Relaxed point defects in LiNdTi2O6 (Pmc21)

Each is one defect in a periodic cell, named by the atoms that it adds and removes. Nearby atoms may have rearranged, and its site needn't be the most stable one. Unless it was free, the lattice is the bulk crystal's, which may come from another functional.

Ti in place of one O atom (Li8Nd8O47Ti17, charge +5, atomic moments summing to 0.9 μB), loosely relaxed in r2SCAN:
80
Lattice="0 10.6576 0 -7.6217 5.3288 -5.5391 -7.6217 5.3288 5.5391" pbc="T T T"
O -7.554 9.819 -5.007
O -7.614 15.149 -4.812
O -5.4 5.531 -3.633
O -9.666 10.802 -3.579
O -5.468 10.796 -3.572
O -9.92 16.085 -3.634
Li -7.421 10.435 -3.309
O -9.341 13.545 -3.254
O -5.901 13.599 -3.213
O -9.119 8.282 -3.042
Li -7.624 14.469 -2.81
O -6.144 8.361 -2.389
Nd -11.427 14.608 -2.397
Nd -3.773 4.039 -2.316
Nd -11.381 9.402 -2.333
Ti -5.715 6.5 -2.161
Nd -3.847 9.38 -2.25
Ti -9.401 12.033 -2.176
Ti -5.748 12.09 -2.155
Ti -9.587 17.148 -2.123
O -3.833 7.016 -1.963
O -7.578 11.663 -1.954
O -11.423 12.29 -2.044
O -3.762 12.374 -2.037
O -11.452 17.7 -2.022
O -7.596 6.378 -1.667
Ti -7.882 8.302 -1.587
O -2.185 5.104 -0.864
O -12.913 15.768 -0.904
O -5.308 5.262 -0.768
O -12.978 10.426 -0.842
O -9.826 10.439 -0.817
O -2.265 10.46 -0.836
O -5.313 10.602 -0.763
O -9.966 15.753 -0.808
O -1.62 7.707 -0.453
O -1.589 2.347 -0.394
O -9.392 7.684 -0.376
O -13.568 13.015 -0.412
O -9.345 13.058 -0.412
O -5.856 13.179 -0.437
O -13.614 18.329 -0.422
Li -7.581 12.243 -0.058
Li -15.197 11.779 -0.023
O -7.539 9.292 0.128
Li -8.177 6.25 0.422
Nd -11.431 11.894 0.376
Nd -3.741 12.013 0.418
Ti -13.378 14.644 0.421
Ti -1.726 3.921 0.53
Nd -3.618 6.511 0.507
Ti -1.734 9.295 0.523
Nd -11.493 17.262 0.494
Ti -13.455 19.926 0.53
O -3.996 8.815 0.624
Ti -9.473 14.544 0.643
Ti -5.858 14.678 0.635
Ti -9.459 9.327 0.684
Ti -5.757 9.54 0.718
O -7.655 15.076 0.721
O -3.7 3.673 0.822
O -11.414 8.961 0.798
O -11.511 14.213 0.905
O -5.327 5.523 1.913
O -9.834 10.831 1.905
O -5.369 10.876 1.897
O -9.853 16.202 1.888
O -9.199 8.295 2.4
O -6.02 8.296 2.361
O -9.282 13.599 2.371
O -5.972 13.63 2.358
Li -7.653 14.802 2.841
Ti -9.374 6.682 3.32
Ti -5.852 6.701 3.285
Li -7.667 9.361 3.316
Ti -9.366 12.041 3.339
Ti -5.857 12.125 3.368
O -7.607 6.095 3.452
O -7.595 11.45 3.454
Li -7.652 11.844 5.465

Ti in place of one Li atom (Li7Nd8O48Ti17, charge +3), loosely relaxed in r2SCAN:
80
Lattice="0 10.6576 0 -7.6217 5.3288 -5.5391 -7.6217 5.3288 5.5391" pbc="T T T"
O -7.638 15.343 -4.821
O -7.636 9.896 -4.742
O -5.385 5.531 -3.586
O -9.944 10.846 -3.595
O -5.327 10.846 -3.594
O -9.891 16.188 -3.585
O -9.252 13.592 -3.171
O -6.021 13.593 -3.171
O -9.283 8.293 -3.12
O -5.993 8.297 -3.115
Li -7.636 9.44 -2.65
Li -7.624 14.877 -2.713
Nd -3.835 4.107 -2.342
Nd -11.467 9.357 -2.335
Nd -3.805 9.354 -2.331
Nd -11.439 14.766 -2.341
Ti -9.411 6.711 -2.188
Ti -5.861 6.714 -2.191
Ti -9.39 12.044 -2.182
Ti -5.886 12.043 -2.182
O -7.637 11.435 -2.064
O -7.637 6.142 -2.042
O -3.803 7.021 -1.991
O -11.476 17.682 -1.989
O -11.502 12.416 -1.949
O -3.771 12.415 -1.95
O -5.372 5.12 -0.823
O -2.253 5.085 -0.805
O -13.06 10.484 -0.81
O -9.937 10.459 -0.839
O -5.335 10.46 -0.84
O -2.213 10.485 -0.807
O -13.022 15.742 -0.803
O -9.905 15.776 -0.822
O -9.298 7.704 -0.381
O -5.977 7.702 -0.377
O -1.636 7.711 -0.403
O -9.27 13.013 -0.421
O -6.004 13.01 -0.421
O -13.641 18.365 -0.399
O -1.457 2.272 -0.254
O -13.82 12.925 -0.247
Li -7.634 6.466 0.021
Li -7.637 11.819 0.065
Nd -3.821 6.59 0.38
Nd -11.448 17.246 0.375
Ti -9.405 9.292 0.54
Ti -5.865 9.293 0.541
Nd -11.445 11.91 0.456
Nd -3.826 11.91 0.462
Ti -9.409 14.581 0.534
Ti -5.861 14.581 0.534
Ti -1.859 9.227 0.582
Ti -13.416 19.884 0.579
Ti -1.799 4.051 0.67
O -7.637 9.858 0.678
Ti -13.468 14.708 0.672
O -7.637 15.162 0.716
O -3.808 3.576 0.785
O -11.491 8.939 0.776
O -3.787 8.937 0.777
O -11.471 14.231 0.789
O -5.367 5.524 1.913
O -9.896 10.841 1.927
O -5.378 10.84 1.927
O -9.909 16.181 1.917
O -9.269 8.285 2.379
O -6.006 8.285 2.382
O -9.266 13.602 2.359
O -6.007 13.601 2.36
Li -7.637 9.526 2.786
Li -7.637 14.754 2.751
Ti -9.546 6.717 3.236
Ti -5.727 6.714 3.235
Ti -9.401 12.036 3.305
Ti -5.868 12.036 3.303
O -7.637 11.446 3.486
O -7.638 6.104 3.572
Ti -7.64 6.405 5.394
Li -7.632 11.814 5.53

Ti in place of one Li atom (Li7Nd8O48Ti17, charge +2, atomic moments summing to 0.9 μB), loosely relaxed in r2SCAN:
80
Lattice="0 10.6576 0 -7.6217 5.3288 -5.5391 -7.6217 5.3288 5.5391" pbc="T T T"
O -7.637 9.901 -4.765
O -7.637 15.252 -4.802
O -5.377 5.528 -3.578
O -9.933 10.845 -3.59
O -5.342 10.845 -3.589
O -9.899 16.186 -3.578
O -9.258 13.597 -3.156
O -6.016 13.597 -3.154
O -9.272 8.297 -3.127
O -6.003 8.297 -3.126
Li -7.636 9.468 -2.679
Li -7.633 14.86 -2.707
Nd -3.83 4.076 -2.343
Nd -11.467 9.375 -2.335
Nd -3.807 9.377 -2.336
Nd -11.446 14.733 -2.343
Ti -9.412 6.72 -2.198
Ti -5.859 6.72 -2.198
Ti -9.401 12.034 -2.186
Ti -5.87 12.034 -2.186
O -7.637 6.137 -2.044
O -3.81 7.041 -1.975
O -7.637 11.438 -2.046
O -3.785 12.393 -1.95
O -11.466 17.697 -1.974
O -11.489 12.392 -1.949
O -5.365 5.122 -0.824
O -2.272 5.105 -0.818
O -13.089 10.485 -0.796
O -9.939 10.456 -0.829
O -5.334 10.457 -0.829
O -2.184 10.486 -0.795
O -13.003 15.763 -0.818
O -9.91 15.78 -0.825
O -9.285 7.701 -0.377
O -5.989 7.7 -0.376
O -1.634 7.695 -0.392
O -9.278 13.016 -0.405
O -5.997 13.014 -0.403
O -13.641 18.352 -0.39
O -1.494 2.332 -0.304
O -13.782 12.988 -0.302
Li -7.635 6.466 0.015
Li -0.013 6.477 -0.008
Li -7.637 11.824 0.052
Nd -3.822 6.587 0.408
Nd -11.471 11.913 0.449
Nd -3.805 11.916 0.448
Nd -11.452 17.245 0.411
Ti -9.407 9.285 0.549
Ti -5.864 9.285 0.549
Ti -9.415 14.594 0.545
Ti -5.855 14.592 0.544
Ti -1.791 4.015 0.625
Ti -1.85 9.213 0.59
Ti -13.479 14.672 0.625
Ti -13.421 19.871 0.59
O -7.636 9.864 0.69
O -7.636 15.167 0.712
O -3.807 3.581 0.789
O -11.483 8.93 0.784
O -3.791 8.931 0.783
O -11.468 14.238 0.789
O -5.357 5.523 1.922
O -9.911 10.849 1.93
O -5.363 10.85 1.931
O -9.916 16.179 1.922
O -9.267 8.296 2.377
O -6.006 8.297 2.377
O -9.266 13.608 2.368
O -6.008 13.61 2.371
Li -7.637 14.783 2.743
Li -7.635 9.523 2.788
Ti -9.492 6.724 3.265
Ti -5.78 6.724 3.264
Ti -9.408 12.037 3.308
Ti -5.863 12.038 3.308
O -7.636 6.102 3.46
O -7.637 11.45 3.479
Ti -7.637 6.355 5.402

One Li vacancy (Li19Nd20O120Ti40, charge -1), loosely relaxed in r2SCAN:
199
Lattice="7.6217 -10.6576 5.5391 -7.6217 -10.6576 5.5391 7.6217 -5.3288 -11.0782" pbc="T T T"
O 7.622 -6.271 -10.331
O 5.965 -7.701 -8.687
Li 7.621 -6.495 -8.319
Ti 5.832 -9.274 -7.76
Ti 9.411 -9.274 -7.759
O 7.621 -9.851 -7.603
O 3.805 -8.914 -7.509
O 5.343 -10.865 -6.367
O 9.898 -10.867 -6.367
O 2.284 -10.834 -6.365
O 5.35 -5.539 -6.376
O 1.758 -13.549 -6.025
O 6.001 -13.62 -5.926
O 9.242 -13.622 -5.924
O 5.997 -8.296 -5.921
Li 7.621 -14.863 -5.555
Li 7.621 -9.528 -5.553
Nd 3.823 -14.727 -5.144
Nd 11.42 -14.726 -5.143
Nd 3.813 -9.395 -5.119
Nd 3.814 -4.077 -5.131
Ti 1.785 -12.056 -5.006
Ti 5.843 -12.048 -4.99
Ti 9.4 -12.049 -4.99
Ti 5.839 -6.718 -4.993
O 7.622 -16.788 -4.822
O 7.621 -11.45 -4.825
O 3.829 -12.385 -4.733
O 11.412 -12.384 -4.734
O 3.811 -7.062 -4.744
O 2.286 -15.792 -3.612
O 5.354 -15.774 -3.602
O 9.889 -15.776 -3.601
O 12.957 -15.79 -3.613
O 2.272 -10.444 -3.597
O 5.35 -10.444 -3.595
O 9.892 -10.446 -3.594
O 2.278 -5.121 -3.597
O 5.352 -5.122 -3.603
O 5.997 -18.351 -3.153
O 9.246 -18.352 -3.152
O 1.635 -13.024 -3.177
O 5.996 -7.689 -3.153
O 1.656 -18.36 -3.148
O 6.001 -13.015 -3.149
O 9.241 -13.017 -3.148
O 1.625 -7.688 -3.15
Li 7.622 -17.117 -2.778
Li 0.004 -11.79 -2.805
Li 7.622 -11.78 -2.777
Nd 3.82 -17.243 -2.361
Nd 11.424 -17.242 -2.36
Nd 3.812 -11.913 -2.355
Nd 3.813 -6.58 -2.354
Ti 5.84 -19.928 -2.216
Ti 9.402 -19.929 -2.216
Ti -1.773 -14.602 -2.249
Ti 1.773 -14.603 -2.248
Ti 5.842 -14.593 -2.223
Ti 9.402 -14.594 -2.222
Ti 1.782 -9.266 -2.218
Ti 5.841 -9.263 -2.217
Ti 1.783 -3.934 -2.215
O 7.621 -20.522 -2.055
O -0.001 -15.2 -2.066
O 7.621 -15.184 -2.054
O -0.001 -9.856 -2.062
O 7.621 -9.854 -2.05
O 3.815 -19.571 -1.969
O 3.807 -14.251 -1.983
O 11.435 -14.251 -1.983
O 3.81 -8.913 -1.97
O 5.336 -21.489 -0.826
O 2.271 -16.198 -0.837
O 5.349 -16.189 -0.829
O 9.893 -16.191 -0.829
O -2.275 -10.861 -0.837
O 2.273 -10.863 -0.835
O 5.343 -10.858 -0.828
O 2.275 -5.536 -0.828
O 5.862 -24.203 -0.488
O 1.624 -18.956 -0.38
O 6.003 -18.94 -0.382
O 9.24 -18.943 -0.38
O -1.625 -13.623 -0.407
O 1.624 -13.625 -0.404
O 5.987 -13.619 -0.386
O 9.256 -13.621 -0.384
O -1.622 -8.289 -0.383
O 1.622 -8.291 -0.381
O 5.995 -8.293 -0.388
O 1.651 -2.965 -0.396
Li 7.621 -20.19 -0.007
Li -0.001 -14.859 -0.027
Li 7.621 -14.845 -0.007
Li -0.001 -9.529 -0.009
Li 7.621 -9.524 0.008
Li 0 -4.172 -0.007
Nd 3.807 -20.053 0.419
Nd 3.806 -14.734 0.41
Nd 3.805 -9.401 0.428
Ti 5.837 -22.712 0.533
Ti 1.782 -17.376 0.546
Ti -1.78 -12.05 0.537
Ti 1.779 -12.052 0.538
Ti 5.842 -17.371 0.553
Ti 9.401 -17.372 0.553
Ti 5.836 -12.04 0.552
Ti 9.406 -12.04 0.553
Ti -1.78 -6.716 0.555
Ti 1.78 -6.716 0.555
O 7.621 -22.134 0.682
O 0 -16.788 0.706
O 7.622 -16.777 0.717
O 0 -11.467 0.691
O 7.621 -11.467 0.701
O 0 -6.116 0.708
O 3.81 -17.72 0.795
O -3.804 -12.402 0.785
O 3.802 -12.402 0.785
O 3.809 -7.068 0.794
O 5.348 -21.1 1.941
O 2.269 -15.782 1.937
O 5.343 -15.776 1.941
O -2.248 -10.461 1.921
O 2.248 -10.463 1.923
O 5.323 -10.467 1.934
O -2.286 -5.128 1.943
O 2.285 -5.13 1.944
O 5.985 -23.681 2.361
O 1.625 -18.348 2.387
O 5.995 -18.345 2.389
O -1.619 -13.028 2.373
O 1.617 -13.029 2.375
O 5.991 -13.023 2.38
O 9.252 -13.024 2.381
O -1.614 -7.688 2.38
O 1.615 -7.689 2.38
Li -0.001 -11.786 2.747
Li 7.62 -11.809 2.748
Li 0 -17.117 2.757
Li 7.622 -17.109 2.766
Li 0.001 -6.451 2.759
Nd 3.809 -22.571 3.183
Nd 3.809 -17.237 3.186
Nd -3.798 -11.908 3.178
Nd 3.798 -11.908 3.178
Nd -3.823 -6.61 3.195
Nd 3.823 -6.609 3.196
Ti 1.78 -19.921 3.322
Ti 5.84 -19.923 3.321
Ti -1.779 -14.596 3.318
Ti 1.779 -14.597 3.318
Ti 5.838 -14.591 3.324
Ti -1.776 -9.268 3.303
Ti 1.775 -9.269 3.305
Ti 5.878 -9.285 3.34
O -0.001 -15.193 3.478
O 7.621 -15.178 3.482
O -0.001 -9.868 3.482
O -3.767 -8.951 3.528
O 3.767 -8.951 3.528
O 3.81 -19.571 3.568
O -3.804 -14.25 3.559
O 3.802 -14.25 3.56
O 2.277 -21.518 4.711
O -2.276 -16.192 4.712
O 2.274 -16.194 4.712
O 5.346 -16.192 4.711
O -5.344 -10.856 4.693
O -2.261 -10.868 4.704
O 2.261 -10.87 4.705
O 5.343 -10.855 4.693
O 5.97 -13.621 5.141
O 1.626 -18.953 5.153
O -1.619 -13.626 5.151
O 1.618 -13.628 5.154
Li -0.001 -14.863 5.528
Nd 3.815 -20.058 5.968
Nd -3.81 -14.728 5.956
Nd 3.809 -14.728 5.956
Ti -1.779 -17.382 6.094
Ti 1.779 -17.383 6.095
Ti -1.778 -12.05 6.084
Ti 1.778 -12.051 6.085
Ti -5.849 -12.028 6.08
Ti 5.849 -12.026 6.079
O 3.811 -17.725 6.333
O 0 -16.788 6.251
O -3.793 -12.393 6.327
O 3.793 -12.393 6.327
O 2.298 -21.126 7.474
O -2.273 -15.783 7.484
O 2.272 -15.784 7.485
O -1.636 -18.363 7.903
O 1.635 -18.364 7.904
Li 0 -17.132 8.3
O 0 -20.542 8.869
Ti 1.743 -19.944 8.88
